Relaxed structures from a DFT study of cyclo[CH2CH2CH2CH2CH2] adsorbed on Al/Sc-terminated Al3Sc(111)

They can include metastable forms and reference structures, such as a clean host or a free molecule. Learned potentials proposed many of the starting structures, and made any amorphous part.

A slab (Al48C5H10Sc16), relaxed in rev-vdW-DF2 with the first 32 atoms held:
79
Lattice="11.5808 0 0 -5.7904 10.0292 0 0 0 27.5" pbc="T T F"
Sc 0 0 6
Al 2.895 0 6
Sc 5.79 0 6
Al 8.686 0 6
Al -1.448 2.507 6
Al 1.448 2.507 6
Al 4.343 2.507 6
Al 7.238 2.507 6
Sc -2.895 5.015 6
Al 0 5.015 6
Sc 2.895 5.015 6
Al 5.79 5.015 6
Al -4.343 7.522 6
Al -1.448 7.522 6
Al 1.448 7.522 6
Al 4.343 7.522 6
Al 1.448 0.836 8.364
Al 4.343 0.836 8.364
Al 7.238 0.836 8.364
Al 10.133 0.836 8.364
Sc 0 3.343 8.364
Al 2.895 3.343 8.364
Sc 5.79 3.343 8.364
Al 8.686 3.343 8.364
Al -1.448 5.85 8.364
Al 1.448 5.85 8.364
Al 4.343 5.85 8.364
Al 7.238 5.85 8.364
Sc -2.895 8.358 8.364
Al 0 8.358 8.364
Sc 2.895 8.358 8.364
Al 5.79 8.358 8.364
Sc 2.89 1.671 10.712
Sc 8.68 1.675 10.717
Sc -0.005 6.689 10.715
Sc 5.789 6.691 10.713
Al -0.004 1.71 10.773
Al 5.786 1.71 10.772
Al -1.428 4.165 10.765
Al 1.426 4.168 10.786
Al 4.351 4.174 10.779
Al 7.202 4.163 10.773
Al -2.898 6.723 10.768
Al 2.894 6.71 10.786
Al -4.322 9.181 10.764
Al -1.481 9.178 10.769
Al 1.469 9.183 10.765
Al 4.307 9.178 10.773
Sc -0.001 0 13.055
Sc 5.787 0.002 13.057
Sc 8.682 5.016 13.057
Al -1.434 2.521 13.247
Al 1.422 2.504 13.234
Al 4.368 2.508 13.201
Al -0.029 4.979 13.202
Sc 2.89 5.017 13.163
Al 5.801 4.993 13.203
Al -4.325 7.544 13.242
Al 4.333 7.544 13.237
Al 1.464 7.565 13.202
Al -2.905 10.003 13.243
Al 2.891 10.01 13.247
Al 7.221 2.517 13.261
Al -1.462 7.53 13.258
H 3.672 4.519 15.302
H 2.118 5.473 15.368
C 2.922 4.999 15.973
H 2.373 2.918 16.475
H 4.721 6.022 16.676
H 3.299 7.068 16.665
C 2.332 3.927 16.913
C 3.637 6.042 16.872
H 1.272 4.15 17.119
H 4.14 3.588 18.071
C 3.157 4.075 18.198
C 3.34 5.593 18.316
H 2.398 6.048 18.666
H 4.131 5.886 19.021
H 2.673 3.622 19.075

A slab (Al48C5H10Sc16), relaxed in rev-vdW-DF2 with the first 32 atoms held:
79
Lattice="11.5808 0 0 -5.7904 10.0292 0 0 0 27.5" pbc="T T F"
Sc 0 0 6
Al 2.895 0 6
Sc 5.79 0 6
Al 8.686 0 6
Al -1.448 2.507 6
Al 1.448 2.507 6
Al 4.343 2.507 6
Al 7.238 2.507 6
Sc -2.895 5.015 6
Al 0 5.015 6
Sc 2.895 5.015 6
Al 5.79 5.015 6
Al -4.343 7.522 6
Al -1.448 7.522 6
Al 1.448 7.522 6
Al 4.343 7.522 6
Al 1.448 0.836 8.364
Al 4.343 0.836 8.364
Al 7.238 0.836 8.364
Al 10.133 0.836 8.364
Sc 0 3.343 8.364
Al 2.895 3.343 8.364
Sc 5.79 3.343 8.364
Al 8.686 3.343 8.364
Al -1.448 5.85 8.364
Al 1.448 5.85 8.364
Al 4.343 5.85 8.364
Al 7.238 5.85 8.364
Sc -2.895 8.358 8.364
Al 0 8.358 8.364
Sc 2.895 8.358 8.364
Al 5.79 8.358 8.364
Sc 2.892 1.673 10.718
Sc 8.681 1.674 10.72
Sc -0.004 6.689 10.719
Sc 5.787 6.689 10.716
Al -0.003 1.708 10.774
Al 5.787 1.709 10.774
Al -1.427 4.167 10.767
Al 1.417 4.165 10.775
Al 4.357 4.17 10.764
Al 7.206 4.164 10.771
Al -2.898 6.723 10.772
Al 2.891 6.718 10.772
Al -4.321 9.182 10.768
Al -1.479 9.179 10.772
Al 1.469 9.182 10.769
Al 4.31 9.18 10.773
Sc -0.001 0.002 13.061
Sc 5.789 0.001 13.061
Sc -2.896 5.016 13.059
Sc 2.895 5.016 13.083
Al -1.429 2.527 13.245
Al 4.367 2.522 13.223
Al -0.009 4.988 13.234
Al 5.794 4.984 13.204
Al -4.324 7.541 13.245
Al 1.467 7.545 13.235
Al 4.328 7.542 13.23
Al -2.902 10.003 13.243
Al 2.888 10.005 13.246
Al 1.432 2.514 13.251
Al 7.223 2.516 13.263
Al -1.464 7.532 13.258
H 3.479 5.127 15.29
H 5.499 6.755 16.275
H 4.174 3.086 16.442
H 6.093 4.518 16.394
H 2.074 4.779 16.371
C 3.142 5.036 16.354
H 3.152 7.24 16.496
C 4.062 4.013 17.026
C 3.503 6.353 17.046
C 5.396 4.772 17.21
C 5.039 6.286 17.163
H 3.633 3.735 18.003
H 3.036 6.373 18.044
H 5.412 6.836 18.038
H 5.895 4.491 18.148

A slab (Al48C5H10Sc16), relaxed in rev-vdW-DF2 with the first 32 atoms held:
79
Lattice="11.5808 0 0 -5.7904 10.0292 0 0 0 27.5" pbc="T T F"
Sc 0 0 6
Al 2.895 0 6
Sc 5.79 0 6
Al 8.686 0 6
Al -1.448 2.507 6
Al 1.448 2.507 6
Al 4.343 2.507 6
Al 7.238 2.507 6
Sc -2.895 5.015 6
Al 0 5.015 6
Sc 2.895 5.015 6
Al 5.79 5.015 6
Al -4.343 7.522 6
Al -1.448 7.522 6
Al 1.448 7.522 6
Al 4.343 7.522 6
Al 1.448 0.836 8.364
Al 4.343 0.836 8.364
Al 7.238 0.836 8.364
Al 10.133 0.836 8.364
Sc 0 3.343 8.364
Al 2.895 3.343 8.364
Sc 5.79 3.343 8.364
Al 8.686 3.343 8.364
Al -1.448 5.85 8.364
Al 1.448 5.85 8.364
Al 4.343 5.85 8.364
Al 7.238 5.85 8.364
Sc -2.895 8.358 8.364
Al 0 8.358 8.364
Sc 2.895 8.358 8.364
Al 5.79 8.358 8.364
Sc 2.89 1.675 10.717
Sc 8.681 1.671 10.713
Sc -0.002 6.691 10.713
Sc 5.786 6.689 10.715
Al -0.005 1.71 10.773
Al 5.786 1.71 10.774
Al -1.44 4.174 10.78
Al 1.412 4.164 10.772
Al 4.362 4.166 10.764
Al 7.217 4.168 10.785
Al -2.897 6.71 10.785
Al 2.892 6.724 10.769
Al -4.321 9.184 10.766
Al -1.483 9.179 10.773
Al 1.468 9.182 10.764
Al 4.309 9.178 10.769
Sc 5.789 0.001 13.055
Sc 11.577 0.003 13.058
Sc 2.89 5.017 13.057
Al -1.426 2.512 13.213
Al 4.357 2.521 13.247
Al 7.215 2.504 13.236
Al 0.009 4.992 13.203
Al 5.756 4.979 13.192
Sc 8.679 5.019 13.163
Al -1.458 7.546 13.235
Al 1.464 7.544 13.243
Al -4.326 7.568 13.201
Al -2.9 10.012 13.247
Al 2.885 10.003 13.242
Al 1.43 2.517 13.26
Al 4.329 7.531 13.26
H 7.795 5.334 15.294
H -2.076 4.703 15.38
C 8.633 5.054 15.976
H 7.326 3.353 16.508
H -1.563 6.651 16.634
H -3.269 7.109 16.648
C 8.149 3.946 16.935
C -2.574 6.278 16.853
H 8.976 3.248 17.149
H 6.775 5.181 18.08
C 7.764 4.708 18.21
C -2.732 5.788 18.305
H -1.791 5.331 18.654
H -2.982 6.601 19.001
H 7.71 4.062 19.098

A slab (Al48C5H10Sc16), relaxed in rev-vdW-DF2 with the first 32 atoms held:
79
Lattice="11.5808 0 0 -5.7904 10.0292 0 0 0 27.5" pbc="T T F"
Sc 0 0 6
Al 2.895 0 6
Sc 5.79 0 6
Al 8.686 0 6
Al -1.448 2.507 6
Al 1.448 2.507 6
Al 4.343 2.507 6
Al 7.238 2.507 6
Sc -2.895 5.015 6
Al 0 5.015 6
Sc 2.895 5.015 6
Al 5.79 5.015 6
Al -4.343 7.522 6
Al -1.448 7.522 6
Al 1.448 7.522 6
Al 4.343 7.522 6
Al 1.448 0.836 8.364
Al 4.343 0.836 8.364
Al 7.238 0.836 8.364
Al 10.133 0.836 8.364
Sc 0 3.343 8.364
Al 2.895 3.343 8.364
Sc 5.79 3.343 8.364
Al 8.686 3.343 8.364
Al -1.448 5.85 8.364
Al 1.448 5.85 8.364
Al 4.343 5.85 8.364
Al 7.238 5.85 8.364
Sc -2.895 8.358 8.364
Al 0 8.358 8.364
Sc 2.895 8.358 8.364
Al 5.79 8.358 8.364
Sc 2.891 1.673 10.717
Sc 8.681 1.674 10.721
Sc -0.004 6.689 10.717
Sc 5.787 6.689 10.72
Al -0.004 1.708 10.771
Al 5.786 1.708 10.774
Al -1.427 4.167 10.768
Al 1.42 4.168 10.769
Al 4.36 4.169 10.769
Al 7.204 4.164 10.775
Al -2.899 6.722 10.772
Al 2.892 6.72 10.773
Al -4.322 9.181 10.767
Al -1.482 9.178 10.773
Al 1.468 9.182 10.768
Al 4.309 9.179 10.773
Sc 5.787 0.002 13.061
Sc 11.578 0.002 13.059
Sc 2.891 5.017 13.082
Sc 8.681 5.016 13.061
Al -1.43 2.526 13.247
Al 1.423 2.512 13.226
Al 4.364 2.523 13.228
Al -0.017 4.986 13.216
Al 5.784 4.988 13.236
Al -4.325 7.543 13.243
Al 1.464 7.547 13.231
Al 4.326 7.536 13.248
Al -2.904 10.005 13.244
Al 2.887 10.005 13.245
Al 7.222 2.517 13.262
Al -1.464 7.531 13.26
H 2.545 4.597 15.303
H 1.893 2.114 16.355
H 0.07 3.543 16.394
C 2.735 4.907 16.361
H 0.737 5.845 16.386
H 3.433 5.756 16.366
H 4.052 3.148 16.581
C 1.374 5.19 17.001
C 3.228 3.662 17.1
C 1.96 2.793 17.223
C 0.762 3.786 17.217
H 1.531 5.699 17.966
H 1.978 2.158 18.119
H 0.178 3.738 18.146
H 3.597 3.958 18.096

A slab (Al48C5H10Sc16), relaxed in rev-vdW-DF2 with the first 32 atoms held:
79
Lattice="11.5808 0 0 -5.7904 10.0292 0 0 0 27.5" pbc="T T F"
Sc 0 0 6
Al 2.895 0 6
Sc 5.79 0 6
Al 8.686 0 6
Al -1.448 2.507 6
Al 1.448 2.507 6
Al 4.343 2.507 6
Al 7.238 2.507 6
Sc -2.895 5.015 6
Al 0 5.015 6
Sc 2.895 5.015 6
Al 5.79 5.015 6
Al -4.343 7.522 6
Al -1.448 7.522 6
Al 1.448 7.522 6
Al 4.343 7.522 6
Al 1.448 0.836 8.364
Al 4.343 0.836 8.364
Al 7.238 0.836 8.364
Al 10.133 0.836 8.364
Sc 0 3.343 8.364
Al 2.895 3.343 8.364
Sc 5.79 3.343 8.364
Al 8.686 3.343 8.364
Al -1.448 5.85 8.364
Al 1.448 5.85 8.364
Al 4.343 5.85 8.364
Al 7.238 5.85 8.364
Sc -2.895 8.358 8.364
Al 0 8.358 8.364
Sc 2.895 8.358 8.364
Al 5.79 8.358 8.364
Sc 2.894 1.677 10.712
Sc 8.681 1.675 10.715
Sc -0.005 6.69 10.717
Sc 5.785 6.686 10.713
Al -0.001 1.695 10.786
Al 5.788 1.709 10.769
Al -1.426 4.169 10.765
Al 1.413 4.164 10.773
Al 4.364 4.167 10.764
Al 7.205 4.164 10.769
Al -2.899 6.725 10.773
Al 2.891 6.725 10.774
Al -4.335 9.189 10.78
Al -1.483 9.178 10.773
Al 1.468 9.18 10.765
Al 4.322 9.183 10.787
Sc 5.787 0.003 13.057
Sc 2.895 5.016 13.056
Sc 8.683 5.018 13.058
Sc 11.576 0.005 13.165
Al 1.439 2.532 13.234
Al 4.361 2.53 13.243
Al -1.431 2.553 13.199
Al -0.004 4.997 13.247
Al 5.781 4.99 13.243
Al -4.319 7.525 13.205
Al 1.462 7.536 13.247
Al 4.32 7.52 13.239
Al -2.884 10.008 13.203
Al 2.866 9.994 13.202
Al 7.224 2.517 13.259
Al -1.464 7.533 13.261
H 10.797 0.476 15.345
H -5.001 9.581 15.329
C 0.013 0.022 15.977
H 0.433 2.12 16.542
H 5.381 7.962 16.569
H 1.765 0.995 16.845
C 0.667 1.099 16.878
C 5.189 8.987 16.918
H 4.094 9.113 16.959
C 0.147 0.788 18.291
C 5.807 9.29 18.292
H 10.734 1.244 18.435
H -4.771 8.833 18.363
H 0.807 1.173 19.081
H 5.206 8.901 19.126
